Relaxed structures: amorphous Ge24As10Ga8Se58

A learned potential made each cell by melting and quenching, and set its density. DFT then relaxed only the atoms.

A cell of the glass (As8Ga6Ge19Se46), relaxed in r2SCAN-D3:
79
Lattice="13.1617 0 0 0 13.1617 0 0 0 13.1617" pbc="T T T"
Se 6.748 4.151 0.087
Se 0.417 5.933 0.357
Se 11.727 12.917 0.675
Se 1.654 1.786 0.94
Ge 0.934 12.654 0.857
Ge 11.334 5.454 0.976
Se 11.315 3.063 1.233
Se 12.255 9.219 1.269
Se 6.02 7.705 1.508
Ge 10.724 10.997 1.787
Se 8.438 1.08 1.887
Se 3.766 4.556 1.866
Se 8.084 10.454 2.008
Se 4.655 0.703 2.159
Ge 1.563 5.531 2.393
As 5.658 9.787 2.617
Ge 0.018 1.973 2.825
Ge 9.595 2.869 2.924
Se 1.545 11.694 2.938
Se 10.612 6.517 2.995
Ga 4.545 6.635 3.03
Se 2.319 7.583 3.282
Ge 6.65 0.987 3.414
As 3.833 2.556 3.427
As 8.634 5.172 3.437
Ge 0.183 9.719 3.375
Se 0.643 4.117 3.959
Se 10.919 11.503 4.24
Ge 8.606 11.028 4.251
Se 6.053 3.075 4.375
Se 10.402 1.82 4.877
Ge 6.003 8.946 4.933
Se 6.99 12.554 5.15
Se 5.663 6.612 5.158
Se 8.789 4.993 5.818
As 3.903 10.117 5.834
Se 8.178 9.344 5.896
As 10.925 3.822 6.07
Ge 11.147 7.306 6.236
Se 3.942 0.787 6.264
Se 12.359 9.678 6.84
Se 0.281 6.122 6.883
Se 0.68 2.204 7.044
Se 3.324 8.255 7.184
Ge 3.86 11.965 7.526
Ge 1.006 8.31 7.635
Ga 2.917 2.316 7.845
Se 4.115 4.4 7.942
Se 10.356 3.007 8.266
Se 1.736 11.477 8.398
Se 6.629 1.691 8.531
Se 10.382 6.999 8.736
Ge 12.584 2.497 8.99
Se 6.406 7.73 9.034
Ga 12.594 6.025 9.204
Ge 11.482 9.193 9.193
Se 9.151 12.15 9.153
As 5.341 9.811 9.427
Ge 5 0.1 9.456
Se 7.684 5.032 9.53
Ge 5.696 3.779 9.594
Se 0.489 8.175 10.021
Se 3.14 1.479 10.191
Ga 8.124 0.927 10.323
Se 12.458 0.62 10.421
Ge 7.38 10.893 10.35
Ga 1.461 12.817 10.361
Se 0.125 4.204 10.48
Ge 10.653 11.072 10.956
As 6.119 7.194 11.429
Se 9.642 2.167 11.522
Se 4.027 6.014 11.476
Se 6.297 12.815 11.543
Ga 8.551 4.296 11.672
Se 4.868 9.294 11.71
Se 8.738 9.703 11.827
As 4.812 3.771 11.947
Se 10.081 6.113 12.246
Se 1.934 11.455 12.249

A cell of the glass (As8Ga6Ge19Se46), relaxed in r2SCAN-D3:
79
Lattice="13.1617 0 0 0 13.1617 0 0 0 13.1617" pbc="T T T"
Ge 4.103 7.7 0.04
Se 8.042 0.027 0.173
Ge 3.774 12.998 0.186
Ga 0.405 1.46 0.359
Se 5.641 6.135 0.847
As 1.716 7.295 0.758
Se 7.907 3.555 1.088
Se 9.154 7.402 1.291
Se 1.795 13.027 1.441
Se 11.508 1.385 1.55
Se 1.668 9.569 1.529
Se 5.196 11.67 1.616
Ge 7.366 9.345 1.737
Ge 4.054 9.604 1.651
Ge 10.648 9.231 1.791
Se 4.408 2.803 1.935
Ge 2.189 3.659 2.035
Ge 8.636 1.432 2.183
Se 11.771 5.277 2.179
Se 9.191 10.918 2.488
Se 2.236 6.017 2.824
Ge 11.963 3.1 3.101
Ga 4.708 6.238 3.054
Se 12.164 8.733 3.558
Se 6.553 0.99 3.656
Se 1.036 2.669 3.872
Se 4.686 8.62 3.938
Ge 11.308 6.596 4.129
Se 6.046 4.766 4.391
Se 9.035 6.8 4.667
Se 10.323 2.86 4.779
As 8.036 12.887 4.851
Se 2.364 11.221 5.219
As 2.558 8.812 5.336
Se 6.398 11.362 5.61
Se 11.292 12.057 5.816
Se 12.664 6.001 5.965
Se 2.549 4.807 6.137
Ge 4.817 4.128 6.282
Se 4.976 1.746 6.603
Ga 11.218 4.218 6.576
As 2.675 1.356 6.981
Ga 9.286 7.366 6.993
Se 8.422 1.357 7.084
Ga 10.769 0.702 7.255
Ge 10.103 10.819 7.433
As 3.103 11.993 7.377
Se 11.185 8.757 7.545
Ge 7.626 10.512 7.467
Se 12.506 2.341 7.592
Se 3.558 8.537 7.587
Se 7.212 8.254 7.826
Se 9.415 5.077 7.951
Ge 3.234 6.084 8.026
Se 5.379 5.154 8.379
Se 0.935 11.805 8.466
Ge 8.184 0.329 9.284
Se 6.654 11.715 9.323
Se 2.531 1.992 9.415
Se 10.404 12.431 9.353
Se 1.492 6.038 9.558
Ge 13.101 2.85 10.016
Ge 1.984 8.466 10
Ge 1.728 13.039 10.288
As 7.83 2.553 10.379
Ga 9.92 5.24 10.376
Se 4.338 8.246 10.924
Se 7.809 6.16 11.033
Se 10.105 2.923 11.058
As 10.877 8.638 11.092
Se 12.863 0.583 11.307
Se 11.782 6.413 11.303
Se 3.356 11.731 11.321
Ge 8.72 8.015 12.122
Se 7.257 9.779 12.449
Ge 7.044 2.025 12.702
As 4.482 2.134 12.808
Se 11.841 9.786 12.932
Se 1.154 3.722 13.101

A cell of the glass (As8Ga6Ge19Se46), relaxed in r2SCAN-D3:
79
Lattice="13.1617 0 0 0 13.1617 0 0 0 13.1617" pbc="T T T"
Ga 0.991 7.231 0.304
Se 5.864 8.285 0.359
Se 2.056 0.125 0.562
Se 5.766 12.255 0.589
Ge 9.622 4.755 0.697
As 2.172 3.854 0.909
Se 12.976 3.41 1.181
Ge 6.258 3.938 1.153
Se 10.807 0.246 1.314
Se 2.404 8.957 1.31
Ge 12.997 1.088 1.616
Ge 11.571 8.296 1.772
Se 7.808 2.273 1.881
Se 9.423 7.327 2.138
As 8.276 10.772 2.095
Se 12.967 6.482 2.26
Ge 2.55 0.004 2.903
Ge 2.878 5.274 2.939
Se 12.329 10.215 2.867
Ge 10.36 11.612 2.904
Se 5.268 4.954 3.072
Se 3.397 11.038 3.414
As 2.391 7.695 3.512
Se 0.448 0.495 3.84
Se 10.771 3.939 3.875
Se 4.195 1.319 3.965
As 8.951 2.41 3.998
Ge 9.968 6.147 4.267
Se 7.083 12.335 4.265
Se 4.537 8.16 4.61
Se 1.698 4.231 4.782
Ge 4.797 12.322 4.829
Se 10.513 12.399 5.185
Se 7.894 6.104 5.39
Se 11.599 7.367 5.502
Ge 7.927 3.735 5.79
Ge 8.404 11.788 6.155
Se 5.753 2.979 6.319
Se 1.279 9.279 6.547
Ge 3.636 9.229 6.591
As 1.886 5.621 6.758
Se 8.243 9.509 6.778
Ge 1.311 11.694 6.809
Ge 4.528 5.951 6.981
Se 4.353 11.543 7.044
Se 2.623 1.64 7.221
As 10.491 6.748 7.567
Se 11.213 4.478 7.788
Se 7.706 0.008 7.888
As 9.204 3.208 7.88
Ge 12.15 11.931 7.997
Se 11.505 1.035 8.34
Ge 2.291 3.727 8.324
Se 4.402 8.036 8.418
As 5.996 2.948 8.789
Se 12.265 7.668 9.012
Se 7.688 4.621 9.097
Ga 8.618 9.885 9.083
Se 4.347 4.676 9.309
Ga 9.566 0.168 9.431
Ge 2.206 0.836 9.442
Se 1.179 11.833 9.445
Se 10.58 11.091 9.822
Se 1.166 2.801 10.279
Se 6.646 10.659 10.339
Se 4.281 0.227 10.354
Se 8.702 7.734 10.392
Ge 11.015 7.196 10.979
Se 8.496 1.133 11.325
Se 11.1 5.07 11.825
Ga 7.544 12.268 12.029
Ga 7.5 9.111 12.066
Se 2.169 5.532 12.358
Se 4.964 3.005 12.565
Se 12.217 8.703 12.55
Ga 4.325 0.729 12.698
Ge 4.301 9.952 12.849
Se 7.49 5.356 12.872
Se 9.189 10.618 12.965

A cell of the glass (As7Ga7Ge19Se45), relaxed in r2SCAN-D3:
78
Lattice="13.097 0 0 0 13.097 0 0 0 13.097" pbc="T T T"
Se 4.707 0.53 0.246
Se 11.591 2.51 0.201
Se 2.141 3.086 0.483
Ge 1.053 7.826 0.918
Ge 9.694 1.322 1.028
As 11.113 7.559 1.001
Se 12.485 9.558 1.01
As 4.493 2.841 1.071
Ge 4.826 7.958 1.13
Ge 7.194 8.583 1.344
Se 3.449 9.88 1.696
Se 8.225 6.596 2.075
Se 8.739 2.96 2.443
Se 7.449 10.653 2.457
Se 4.33 6.197 2.637
Se 10.447 12.869 2.611
Se 2.135 0.273 2.929
Ge 3.871 1.83 3.214
Se 0.904 6.785 3.213
As 11.605 6.731 3.352
Se 5.958 0.595 3.557
Ga 6.494 6.167 3.68
Ge 10.221 1.778 3.909
Ge 0.078 9.811 3.943
Se 12.255 2.807 4.261
Se 11.019 8.767 4.448
Se 3.224 3.68 4.548
Ga 6.378 10.201 4.498
Ge 0.874 0.979 4.941
As 3.082 8.568 4.946
Se 3.982 10.85 4.945
Se 12.371 12.09 4.893
Se 7.127 4.439 5.132
Se 6.797 8.002 5.408
Ge 6.88 0.913 5.675
Se 9.153 1.492 6.023
Ga 5.044 3.878 6.1
Se 1.182 8.753 6.363
Se 7.147 11.595 6.393
Ga 4.684 7.707 6.599
As 4.756 11.59 7.203
Ga 12.774 11.87 7.233
Se 5.47 1.809 7.329
Se 1.789 2.886 7.25
Ge 1.607 5.331 7.47
Se 4.261 5.617 7.73
Ge 10.445 7.443 7.749
Se 11.198 10.173 7.815
Se 10.636 4.681 7.942
Se 11.45 0.713 8.176
Se 1.836 12.115 8.218
Ga 2.171 9.782 8.35
Se 4.649 9.477 8.393
Se 8.07 7.888 8.518
Ge 8.253 4.303 8.963
Ga 10.284 11.812 9.226
Ge 1.263 2.613 9.485
Se 7.903 11.741 9.565
Se 0.992 4.993 10.05
Se 1.239 8.312 9.95
Ge 11.615 5.062 10.073
As 12.579 1.135 10.264
Se 3.29 1.747 10.313
Se 8.871 2.265 10.286
Se 11.143 7.492 10.316
Ge 8.731 7.378 10.681
Ge 11.003 2.831 11.043
Se 8.292 5.215 11.367
Se 11.003 11.603 11.556
Ge 8.709 11.654 11.756
Se 4.341 7.212 12.016
Ge 2.386 8.556 11.979
Se 7.749 9.279 12.17
Ge 2.604 1.034 12.452
As 3.328 10.783 12.522
Se 1.33 12.072 12.546
Se 7.856 0.39 12.971
Se 12.715 6.096 13.084

A cell of the glass (As8Ga6Ge19Se46), relaxed in r2SCAN-D3:
79
Lattice="13.1617 0 0 0 13.1617 0 0 0 13.1617" pbc="T T T"
Ga 8.691 5.604 0.031
Se 10.887 10.745 0.269
Ge 11.722 4.811 0.503
Se 1.005 8.057 0.496
Ge 3.399 10.181 0.533
Ge 10.146 0.063 0.587
Se 4.499 12.609 1.059
Se 1.754 1.953 1.522
Se 7.72 9.947 1.645
Se 3.808 5.301 1.704
Se 0.901 11.28 2.051
Se 7.797 5.294 2.188
Ga 2.539 7.295 2.296
Ge 2.479 12.958 2.32
Se 4.215 9.003 2.449
Ge 9.332 3.417 2.486
Ge 9.94 10.424 2.5
Ge 3.24 3.372 2.888
Se 11.882 4.455 2.854
Se 5.466 2.483 3.033
As 5.457 0.1 3.302
Se 9.983 12.65 3.517
Ge 0.052 2.283 3.597
As 11.308 8.651 3.72
Se 1.21 7.198 4.271
Se 3.406 12.78 4.468
Se 9.574 7.294 4.611
Se 1.9 3.474 4.778
Se 6.801 10.794 5.184
Se 5.582 7.324 5.283
As 2.399 8.916 5.419
Ge 11.699 10.09 5.724
Se 0.815 10.749 5.842
As 10.648 12.345 5.794
Se 9.362 2.67 6.372
As 7.152 8.703 6.476
Ge 8.274 12.102 6.536
As 7.426 1.347 6.591
Se 12.098 5.549 6.636
Se 13 1.516 6.716
Ge 10.298 7.071 6.906
Ge 4.605 7.062 7.443
Se 3.661 1.412 7.484
Se 2.331 7.842 7.591
Se 10.996 9.141 7.779
Se 5.134 4.819 7.934
Ga 11.015 2.032 8.049
Ge 1.5 2.082 8.262
Se 8.793 6.039 8.333
Se 1.734 4.465 8.397
As 5.775 8.81 8.606
Se 7.513 11.22 8.589
Ge 12.62 5.193 8.92
Se 7.102 1.722 9.034
Se 10.681 13.137 9.315
Ge 4.658 1.208 9.635
As 1.904 12.147 9.594
Ga 7.645 7.651 9.74
Ge 8.428 12.935 9.833
Se 11.326 3.529 9.896
Ga 3.82 4.638 9.868
Se 12.916 7.233 10.115
Se 1.011 1.079 10.338
Se 4.249 12.242 10.497
Se 3.421 6.737 11.017
Se 9.198 9.039 11.004
Se 0.875 10.692 11.167
Se 4.276 2.819 11.301
Se 7.017 5.879 11.414
Ge 1.158 6.517 11.912
Se 5.475 9.475 11.969
Se 7.747 12.621 12.087
Ge 7.714 10.147 12.424
Se 0.629 4.297 12.561
Se 12.232 0.871 12.904
Ge 5.335 7.073 12.914
Se 9.873 3.346 13.083
Se 10.735 6.874 13.146
Ga 13.102 11.833 13.073

A cell of the glass (As8Ga6Ge19Se46), relaxed in r2SCAN-D3:
79
Lattice="13.1617 0 0 0 13.1617 0 0 0 13.1617" pbc="T T T"
As 8.519 3.685 0.112
Se 7.872 8.07 0.069
Ge 8.665 0.437 0.176
Se 1.529 5.764 0.542
Se 11.317 7.375 0.599
Se 7.017 1.998 1.224
Ge 0.397 3.662 1.205
Se 0.871 0.126 1.404
Se 4.744 12.458 1.385
Se 1.785 8.941 1.511
Se 10.332 0.05 1.719
Se 5.475 5.458 1.7
Ge 12.829 8.089 2.291
Se 11.469 4.385 2.446
As 8.578 7.955 2.368
Ge 0.906 10.938 2.439
Ge 2.99 0.271 2.667
Se 7.978 10.234 2.876
Se 11.894 10.229 2.883
Ge 6.59 6.798 3.393
As 11.648 2.231 3.505
Ge 1.624 3.617 3.507
Se 3.682 2.301 3.634
Ge 8.955 13.058 3.831
Se 2.183 5.937 4.238
Se 2.103 11.896 4.267
Ge 12.795 6.823 4.5
Se 5.114 8.254 4.517
Se 9.614 2.356 4.802
Ge 6.674 10.037 4.847
Se 7.629 5.214 4.858
Se 10.398 7.623 4.986
Se 10.862 12.312 5.241
As 0.184 2.612 5.305
As 5.275 12.035 5.285
Ge 12.497 4.76 5.966
Se 0.505 8.53 5.95
As 11.401 9.206 6.388
Se 6.78 0.187 6.529
Se 4.305 4.081 6.481
Ge 10.797 1.047 6.645
Ga 2.782 5.901 6.624
Se 8.148 9.697 6.686
Ge 6.42 4.979 6.923
Se 4.156 10.647 6.947
Se 10.544 4.726 7.368
Se 0.798 4.926 7.889
Ge 7.397 11.553 7.963
Se 7.447 3.195 8.127
Se 3.064 7.729 8.101
Se 2.798 0.927 8.205
Se 6.689 6.816 8.406
Se 0.105 11.082 8.368
Se 10.953 8.137 8.774
Ge 11.93 5.931 8.879
As 5.335 10.786 9.013
Se 9.262 12.313 9.196
Ge 4.585 6.59 9.49
Ga 1.193 12.847 9.458
Ga 4.29 12.936 9.592
Ga 5.891 3.306 9.935
Se 3.846 4.441 10.132
Ga 12.426 9.693 10.105
Se 6.042 1.044 10.805
Se 13.089 1.153 10.938
As 9.04 10.602 10.912
Se 11.782 5.015 11.042
Se 0.96 8.229 10.964
Se 2.73 11.922 11.356
Se 7.337 4.831 11.483
Se 4.717 7.832 11.528
Se 9.491 2.072 11.791
Se 11.171 10.745 11.891
Ge 1.723 0.689 12.298
Ge 13.015 6.663 12.29
Se 7.595 11.612 12.598
Se 3.117 2.509 12.827
Ge 6.177 6.513 12.857
Ga 5.058 1.161 13.042
